Relaxed structures: Fddd TiGe2(111) on P-3m1 Ag2F(10-10)

3 cells of TiGe2(111) on 4 of Ag2F(10-10), with [01-1] along [1-210]; the film is strained by −2.7% and −4.2% in the plane and +2.3% along its normal. The learned potential PET-MAD placed the film on the substrate, for up to three pairs of terminations. DFT then relaxed up to 6 Å on each side of the interface, with the rest of the substrate held and the rest of the film rigid, and the same atoms of each slab alone.

The interface (40 Ag, 20 F, 36 Ge and 18 Ti atoms), relaxed in r2SCAN+rVV10:
114
Lattice="-5.9396 0 0 -2.9698 -11.4279 0 0 0 38.4" pbc="T T F"
F -5.939 -6.383 7.085
F -2.97 -6.383 7.085
F -5.939 -0.669 7.085
F -2.97 -0.669 7.085
Ag -7.427 -10.323 7.254
Ag -4.457 -10.323 7.254
Ag -4.457 -4.609 7.254
Ag -1.488 -4.609 7.254
Ag -7.432 -7.784 8.264
Ag -4.462 -7.784 8.264
Ag -4.462 -2.07 8.264
Ag -1.492 -2.07 8.264
Ag -5.943 -9.761 9.554
Ag -2.973 -9.761 9.554
Ag -5.943 -4.047 9.554
Ag -2.973 -4.047 9.554
F -7.421 -5.924 10.024
F -4.451 -5.924 10.024
F -4.451 -0.21 10.024
F -1.481 -0.21 10.024
Ag -5.942 -7.458 11.106
Ag -2.972 -7.458 11.106
Ag -5.942 -1.744 11.106
Ag -2.972 -1.744 11.106
Ag -7.424 -9.675 11.991
Ag -4.455 -9.675 11.991
Ag -4.455 -3.961 11.991
Ag -1.485 -3.961 11.991
F -5.94 -5.714 12.849
F -2.97 -5.714 12.849
F -2.97 0 12.849
F 0 0 12.849
Ag -7.414 -7.474 13.691
Ag -4.449 -7.474 13.686
Ag -4.48 -1.737 13.71
Ag -1.493 -1.737 13.7
Ag -2.998 -3.942 14.521
Ag -5.926 -9.674 14.578
Ag -2.962 -9.665 14.598
Ag -5.961 -3.92 14.569
F -4.448 -5.681 15.398
F -1.552 -5.691 15.387
F -7.42 -11.407 15.523
F -1.466 0 15.515
Ag -5.901 -7.43 16.223
Ag -2.999 -1.754 16.22
Ag -2.974 -7.425 16.267
Ag -5.97 -1.736 16.403
Ag -7.406 -9.585 17.127
Ag -4.427 -9.607 17.148
Ag -4.519 -3.967 17.106
Ag -1.555 -3.977 17.078
F -6.109 -5.694 17.843
F -8.746 -11.353 18.168
F -3.348 -5.883 18.211
F -2.822 -0.063 18.23
Ag -7.201 -7.428 18.831
Ag -3 -2.466 18.909
Ag -6.073 -2.797 19.197
Ag -4.456 -7.887 19.341
Ge -6.13 -9.975 19.518
Ge -2.864 -4.896 19.897
Ge -5.624 -0.359 20.021
Ge -2.341 -8.407 20.916
Ge -5.203 -4.765 20.913
Ge -2.15 -0.983 20.967
Ti -4.208 -10.025 21.438
Ti -4.268 -2.356 21.444
Ti -7.21 -6.166 21.48
Ti -7.124 -10.782 22.067
Ti -4.131 -6.929 22.33
Ti -1.109 -3.195 22.291
Ge -6.159 -8.445 22.423
Ge -3.205 -4.59 22.628
Ge -0.233 -0.851 22.715
Ge -3.084 -9.229 23.583
Ge -6.077 -5.413 23.642
Ge -3.095 -1.592 23.594
Ge -5.199 -10.674 23.971
Ge -2.167 -6.906 24.01
Ge -5.134 -3.102 24.019
Ge -5.106 -7.718 24.895
Ge -2.13 -3.883 24.938
Ge -5.112 -0.07 24.972
Ti -7.118 -9.184 25.337
Ti -4.133 -5.385 25.327
Ti -1.171 -1.564 25.323
Ti -4.067 -10.013 26.26
Ti -7.037 -6.204 26.26
Ti -4.067 -2.395 26.26
Ge -3.117 -7.697 26.602
Ge -6.087 -3.888 26.602
Ge -3.117 -0.078 26.602
Ge -6.003 -8.513 27.588
Ge -3.033 -4.703 27.588
Ge -6.003 -0.894 27.588
Ge -8.089 -9.975 28.007
Ge -5.12 -6.166 28.007
Ge -2.15 -2.356 28.007
Ge -4.991 -10.764 28.816
Ge -2.021 -6.954 28.816
Ge -4.991 -3.145 28.816
Ti -4.062 -8.434 29.336
Ti -7.032 -4.625 29.336
Ti -4.062 -0.815 29.336
Ti -6.935 -9.185 30.159
Ti -3.965 -5.376 30.159
Ti -0.995 -1.567 30.159
Ge -2.877 -10.726 30.689
Ge -5.846 -6.917 30.689
Ge -2.877 -3.107 30.689
Ge -5.352 -10.892 31.312
Ge -2.382 -7.082 31.312
Ge -5.352 -3.273 31.312

The strained slab of Fddd TiGe2(111) alone (36 Ge and 18 Ti atoms), relaxed in r2SCAN+rVV10:
54
Lattice="-5.9396 0 0 -2.9698 -11.4279 0 0 0 25.6" pbc="T T F"
Ge -5.864 -8.373 7.268
Ge -2.894 -4.563 7.268
Ge -5.864 -0.754 7.268
Ge -2.389 -8.519 7.888
Ge -5.358 -4.71 7.888
Ge -2.389 -0.9 7.888
Ti -4.276 -10.047 8.438
Ti -7.246 -6.237 8.437
Ti -4.276 -2.428 8.438
Ti -7.143 -10.783 9.252
Ti -4.173 -6.973 9.252
Ti -1.203 -3.164 9.252
Ge -6.223 -8.462 9.754
Ge -3.254 -4.653 9.754
Ge -0.284 -0.844 9.754
Ge -3.134 -9.224 10.582
Ge -6.104 -5.415 10.582
Ge -3.134 -1.606 10.582
Ge -5.196 -10.723 11.009
Ge -2.226 -6.913 11.009
Ge -5.196 -3.104 11.009
Ge -5.126 -7.703 11.985
Ge -2.156 -3.894 11.985
Ge -5.126 -0.085 11.985
Ti -7.157 -9.195 12.339
Ti -4.187 -5.385 12.339
Ti -1.217 -1.576 12.339
Ti -4.104 -10.029 13.277
Ti -7.074 -6.22 13.277
Ti -4.104 -2.411 13.277
Ge -3.154 -7.713 13.619
Ge -6.124 -3.904 13.619
Ge -3.154 -0.094 13.619
Ge -6.04 -8.529 14.605
Ge -3.071 -4.719 14.605
Ge -6.04 -0.91 14.605
Ge -8.127 -9.991 15.024
Ge -5.157 -6.182 15.024
Ge -2.187 -2.372 15.024
Ge -5.028 -10.78 15.832
Ge -2.058 -6.97 15.832
Ge -5.028 -3.161 15.832
Ti -4.1 -8.45 16.353
Ti -7.07 -4.641 16.353
Ti -4.1 -0.831 16.353
Ti -6.972 -9.201 17.175
Ti -4.002 -5.392 17.175
Ti -1.032 -1.583 17.175
Ge -2.914 -10.742 17.706
Ge -5.884 -6.933 17.706
Ge -2.914 -3.123 17.706
Ge -5.389 -10.908 18.329
Ge -2.42 -7.098 18.329
Ge -5.389 -3.289 18.329
